Relaxed crystal structures

Ag2Zn3O4 (P-3m1), relaxed in r2SCAN:
{"group": "P-3m1", "cell": {"a": 3.007, "c": 12.892}, "sites": [["Ag", "2d", "1/3", "2/3", 0.4131], ["Zn", "1a", 0, 0, 0], ["Zn", "2c", 0, 0, 0.2011], ["O", "2d", "1/3", "2/3", 0.0962], ["O", "2d", "1/3", "2/3", 0.7156]]}

Ag2Zn3O4 (R-3m), relaxed in r2SCAN:
{"group": "R-3m", "cell": {"a": 6.747, "c": 19.758}, "sites": [["Ag", "3a", 0, 0, 0], ["Ag", "9e", 0.5, 0, 0], ["Zn", "18h", 0.1629, 0.8371, 0.1206], ["O", "6c", 0, 0, 0.1037], ["O", "18h", 0.492, 0.508, 0.1067]]}

Ag2Zn3O4 (P3m1), relaxed in r2SCAN:
{"group": "P3m1", "cell": {"a": 3.208, "c": 13.278}, "sites": [["O", "1a", 0, 0, 0], ["Zn", "1b", "1/3", "2/3", 0.0487], ["O", "1b", "1/3", "2/3", 0.1968], ["Zn", "1a", 0, 0, 0.2472], ["O", "1a", 0, 0, 0.3949], ["Zn", "1b", "1/3", "2/3", 0.4465], ["O", "1b", "1/3", "2/3", 0.5908], ["Ag", "1c", "2/3", "1/3", 0.679], ["Ag", "1a", 0, 0, 0.8364]]}

Ag2Zn3O4 (Pmmm), relaxed in r2SCAN:
{"group": "Pmmm", "cell": {"a": 3.229, "b": 3.219, "c": 90.244}, "sites": [["Ag", "1a", 0, 0, 0], ["Ag", "1c", 0, 0, 0.5], ["Ag", "2t", 0.5, 0.5, 0.3328], ["Ag", "2q", 0, 0, 0.3637], ["Ag", "2t", 0.5, 0.5, 0.3944], ["Ag", "2q", 0, 0, 0.4261], ["Ag", "2t", 0.5, 0.5, 0.4446], ["Ag", "2q", 0, 0, 0.4628], ["Ag", "2t", 0.5, 0.5, 0.4815], ["Zn", "2t", 0.5, 0.5, 0.028], ["Zn", "2q", 0, 0, 0.0532], ["Zn", "2t", 0.5, 0.5, 0.0783], ["Zn", "2q", 0, 0, 0.1035], ["Zn", "2t", 0.5, 0.5, 0.1287], ["Zn", "2q", 0, 0, 0.1538], ["Zn", "2t", 0.5, 0.5, 0.179], ["Zn", "2q", 0, 0, 0.2042], ["Zn", "2t", 0.5, 0.5, 0.2294], ["Zn", "2q", 0, 0, 0.2545], ["Zn", "2t", 0.5, 0.5, 0.2797], ["Zn", "2q", 0, 0, 0.3049], ["O", "2s", 0.5, 0, 0.0157], ["O", "2r", 0, 0.5, 0.0406], ["O", "2s", 0.5, 0, 0.0657], ["O", "2r", 0, 0.5, 0.0909], ["O", "2s", 0.5, 0, 0.1161], ["O", "2r", 0, 0.5, 0.1412], ["O", "2s", 0.5, 0, 0.1664], ["O", "2r", 0, 0.5, 0.1916], ["O", "2s", 0.5, 0, 0.2167], ["O", "2r", 0, 0.5, 0.2419], ["O", "2s", 0.5, 0, 0.2671], ["O", "2r", 0, 0.5, 0.2922], ["O", "2s", 0.5, 0, 0.3172], ["O", "2s", 0.5, 0, 0.3483], ["O", "2s", 0.5, 0, 0.379], ["O", "2s", 0.5, 0, 0.409]]}

Ag2Zn3O4 (P-42m), relaxed in r2SCAN:
{"group": "P-42m", "cell": {"a": 4.549, "c": 47.044}, "sites": [["O", "1a", 0, 0, 0], ["O", "1d", 0.5, 0.5, 0], ["Zn", "4n", 0.25, 0.25, 0.0242], ["O", "4m", 0, 0.5, 0.0484], ["Zn", "4n", 0.25, 0.25, 0.9273], ["O", "2g", 0, 0, 0.0969], ["O", "2h", 0.5, 0.5, 0.0969], ["Zn", "4n", 0.25, 0.25, 0.1211], ["O", "4m", 0, 0.5, 0.1453], ["Zn", "4n", 0.2499, 0.2499, 0.8304], ["O", "2g", 0, 0, 0.1938], ["O", "2h", 0.5, 0.5, 0.1938], ["Zn", "4n", 0.2501, 0.2501, 0.218], ["O", "4m", 0, 0.5, 0.2422], ["Zn", "4n", 0.2454, 0.2454, 0.7335], ["O", "2g", 0, 0, 0.2901], ["O", "2h", 0.5, 0.5, 0.2902], ["Ag", "4n", 0.2673, 0.2673, 0.3211], ["O", "2g", 0, 0, 0.3479], ["Ag", "4n", 0.2525, 0.2525, 0.6257], ["O", "2h", 0.5, 0.5, 0.402], ["Ag", "4n", 0.2473, 0.2473, 0.4292], ["O", "2g", 0, 0, 0.4569], ["Ag", "4n", 0.2892, 0.2892, 0.5206]]}

Ag2Zn3O4 (Cc), relaxed in r2SCAN:
{"group": "Cc", "cell": {"a": 3.25, "b": 111.35, "c": 5.218, "beta": 90.22}, "sites": [["O", "4a", 0.0158, 0.0084, 0.5006], ["Zn", "4a", 0.0151, 0.0084, 0.8801], ["O", "4a", 0.5158, 0.0166, 0.0007], ["Zn", "4a", 0.5151, 0.0167, 0.3801], ["O", "4a", 0.5159, 0.0335, 0.5006], ["Zn", "4a", 0.515, 0.0334, 0.88], ["O", "4a", 0.0157, 0.0417, 0.0007], ["Zn", "4a", 0.0152, 0.0418, 0.3801], ["O", "4a", 0.0161, 0.0586, 0.5003], ["Zn", "4a", 0.0148, 0.0585, 0.8798], ["O", "4a", 0.5155, 0.0667, 0.0006], ["Zn", "4a", 0.5155, 0.0669, 0.38], ["O", "4a", 0.5172, 0.0838, 0.4999], ["Zn", "4a", 0.5139, 0.0835, 0.8793], ["O", "4a", 0.0146, 0.0917, 0.0006], ["Zn", "4a", 0.0166, 0.0921, 0.3797], ["O", "4a", 0.0214, 0.109, 0.4991], ["Zn", "4a", 0.0107, 0.1083, 0.878], ["O", "4a", 0.5111, 0.1164, 0.0011], ["Zn", "4a", 0.5214, 0.1175, 0.3801], ["O", "4a", 0.5364, 0.1344, 0.4969], ["Zn", "4a", 0.4968, 0.1329, 0.8775], ["O", "4a", 0, 0.1414, 0], ["Zn", "4a", 0.0361, 0.1433, 0.3715], ["O", "4a", 0.2112, 0.16, 0.4614], ["Ag", "4a", 0.6203, 0.1564, 0.8126], ["Ag", "4a", 0.071, 0.1763, 0.6847], ["Ag", "4a", 0.5088, 0.1724, 0.222], ["O", "4a", 0.8081, 0.186, 0.0041], ["Ag", "4a", 0.0306, 0.1984, 0.274], ["Ag", "4a", 0.5403, 0.1993, 0.7743], ["O", "4a", 0.2602, 0.2116, 0.5257], ["Ag", "4a", 0.0245, 0.2245, 0.7796], ["Ag", "4a", 0.5217, 0.2243, 0.2801], ["O", "4a", 0.7766, 0.2372, 0.0331], ["Ag", "4a", 0.0253, 0.25, 0.2843]]}

Ag2Zn3O4 (P1), relaxed in r2SCAN:
{"group": "P1", "cell": {"a": 3.261, "b": 5.536, "c": 52.938, "alpha": 90.54, "beta": 89.15, "gamma": 90.3}, "sites": [["O", "1a", 0, 0, 0], ["O", "1a", 0.4861, 0.494, -0.0026], ["Zn", "1a", -0.0195, 0.3417, 0.0103], ["Zn", "1a", 0.4913, 0.827, 0.0104], ["O", "1a", -0.0253, 0.3384, 0.0477], ["O", "1a", 0.4779, 0.8353, 0.0477], ["Zn", "1a", -0.0235, 0.0019, 0.0594], ["Zn", "1a", 0.4733, 0.5005, 0.0599], ["O", "1a", -0.0333, 0.0036, 0.0968], ["O", "1a", 0.4658, 0.5033, 0.0972], ["Zn", "1a", -0.0385, 0.3407, 0.1091], ["Zn", "1a", 0.4623, 0.8419, 0.109], ["O", "1a", -0.0476, 0.3455, 0.1464], ["O", "1a", 0.4526, 0.8459, 0.1463], ["Zn", "1a", -0.0488, 0.0098, 0.1584], ["Zn", "1a", 0.451, 0.5102, 0.1584], ["O", "1a", -0.0575, 0.0121, 0.1957], ["O", "1a", 0.4425, 0.5123, 0.1957], ["Zn", "1a", -0.0619, 0.3501, 0.2077], ["Zn", "1a", 0.4381, 0.8501, 0.2077], ["O", "1a", -0.0713, 0.3544, 0.245], ["O", "1a", 0.4288, 0.8545, 0.2451], ["Zn", "1a", -0.0726, 0.0188, 0.2571], ["Zn", "1a", 0.4273, 0.5186, 0.2571], ["O", "1a", -0.0812, 0.0211, 0.2944], ["O", "1a", 0.4187, 0.5208, 0.2944], ["Zn", "1a", -0.0857, 0.3591, 0.3064], ["Zn", "1a", 0.4144, 0.8586, 0.3064], ["O", "1a", -0.0951, 0.3637, 0.3438], ["O", "1a", 0.4052, 0.8627, 0.3437], ["Zn", "1a", -0.0962, 0.0276, 0.3556], ["Zn", "1a", 0.4034, 0.5274, 0.3559], ["O", "1a", -0.1045, 0.0299, 0.3929], ["O", "1a", 0.3945, 0.5295, 0.3933], ["Zn", "1a", -0.1099, 0.3663, 0.4053], ["Zn", "1a", 0.3912, 0.8689, 0.405], ["O", "1a", -0.1204, 0.3691, 0.4426], ["O", "1a", 0.3831, 0.875, 0.4422], ["Zn", "1a", -0.1184, 0.0327, 0.4551], ["Zn", "1a", 0.3783, 0.5394, 0.4538], ["O", "1a", -0.1229, 0.032, 0.4926], ["O", "1a", 0.3649, 0.547, 0.491], ["Zn", "1a", -0.1392, 0.3781, 0.5015], ["Zn", "1a", 0.3732, 0.8752, 0.5061], ["O", "1a", -0.168, 0.3885, 0.538], ["O", "1a", 0.3752, 0.8768, 0.5444], ["Zn", "1a", -0.1298, 0.0712, 0.5549], ["Zn", "1a", 0.3331, 0.5289, 0.5521], ["O", "1a", 0.2303, 0.2668, 0.5796], ["Ag", "1a", 0.4652, 1.029, 0.6063], ["Ag", "1a", -0.0069, 0.5135, 0.6061], ["O", "1a", 0.7273, 0.7735, 0.6305], ["Ag", "1a", 0.4737, 0.5275, 0.6564], ["Ag", "1a", -0.0325, 1.0239, 0.6565], ["O", "1a", 0.2156, 0.2778, 0.6818], ["Ag", "1a", 0.4579, 1.0299, 0.7073], ["Ag", "1a", -0.0418, 0.5291, 0.7073], ["O", "1a", 0.6996, 0.7808, 0.7327], ["Ag", "1a", 0.4458, 0.5318, 0.7582], ["Ag", "1a", -0.0528, 1.0318, 0.7582], ["O", "1a", 0.1951, 0.2823, 0.7838], ["Ag", "1a", 0.434, 1.0323, 0.8092], ["Ag", "1a", -0.0683, 0.5317, 0.8092], ["O", "1a", 0.6674, 0.7807, 0.8346], ["Ag", "1a", 0.4184, 0.5288, 0.86], ["Ag", "1a", -0.0746, 1.0278, 0.8601], ["O", "1a", 0.1833, 0.274, 0.8856], ["Ag", "1a", 0.392, 1.0215, 0.9119], ["Ag", "1a", -0.1224, 0.5066, 0.9111], ["O", "1a", 0.5319, 0.7307, 0.9349], ["Ag", "1a", 0.3946, 0.3639, 0.9565], ["Ag", "1a", -0.1143, 0.9242, 0.9615]]}

Ag2Zn3O4 (P1), relaxed in r2SCAN:
{"group": "P1", "cell": {"a": 3.254, "b": 5.389, "c": 13.889, "alpha": 82.35, "beta": 90.16, "gamma": 92.05}, "sites": [["Ag", "1a", 0, 0, 0], ["Ag", "1a", 0.4621, 0.511, 0.016], ["O", "1a", -0.0105, 0.9486, 0.1585], ["O", "1a", 0.4722, 0.4642, 0.1652], ["Zn", "1a", -0.0391, 0.2782, 0.2002], ["Zn", "1a", 0.4803, 0.7843, 0.2166], ["O", "1a", -0.0579, 0.2392, 0.3405], ["O", "1a", 0.4864, 0.7253, 0.3638], ["Zn", "1a", -0.0102, 0.8953, 0.4084], ["Zn", "1a", 0.454, 0.3596, 0.3957], ["O", "1a", 0.3342, 0.0667, 0.5049], ["Ag", "1a", 0.5816, 0.7838, 0.6046], ["Ag", "1a", 0.0864, 0.284, 0.6038], ["O", "1a", 0.8329, 0.499, 0.7031], ["Zn", "1a", 0.5103, 0.2507, 0.8009], ["Zn", "1a", 0.9665, 0.7088, 0.8109], ["O", "1a", 0.4529, 0.5496, 0.8685], ["O", "1a", 0.0054, 0.0518, 0.8387]]}

Ag2Zn3O4 (Pna21), relaxed in r2SCAN:
{"group": "Pna2_1", "cell": {"a": 55.203, "b": 3.234, "c": 5.22}, "sites": [["Ag", "4a", 0.164, 0.104, 0], ["Ag", "4a", 0.1966, 0.9926, 0.4061], ["Ag", "4a", 0.2042, 0.5538, 0.8709], ["Ag", "4a", 0.2484, 0.5253, 0.4488], ["Zn", "4a", 0.0164, 0.9986, 0.0672], ["Zn", "4a", 0.0344, 0.5019, 0.5675], ["Zn", "4a", 0.0668, 0.4958, 0.066], ["Zn", "4a", 0.0856, 0.0066, 0.5681], ["Zn", "4a", 0.1166, 0.9821, 0.0655], ["Zn", "4a", 0.1377, 0.5213, 0.5594], ["O", "4a", 0.0174, 0.0018, 0.6883], ["O", "4a", 0.0332, 0.4985, 0.1887], ["O", "4a", 0.0683, 0.5059, 0.6875], ["O", "4a", 0.0834, 0.9955, 0.1894], ["O", "4a", 0.1196, 0.021, 0.6853], ["O", "4a", 0.1339, 0.4846, 0.1883], ["O", "4a", 0.1714, 0.6995, 0.6478], ["O", "4a", 0.2241, 0.276, 0.1818]]}
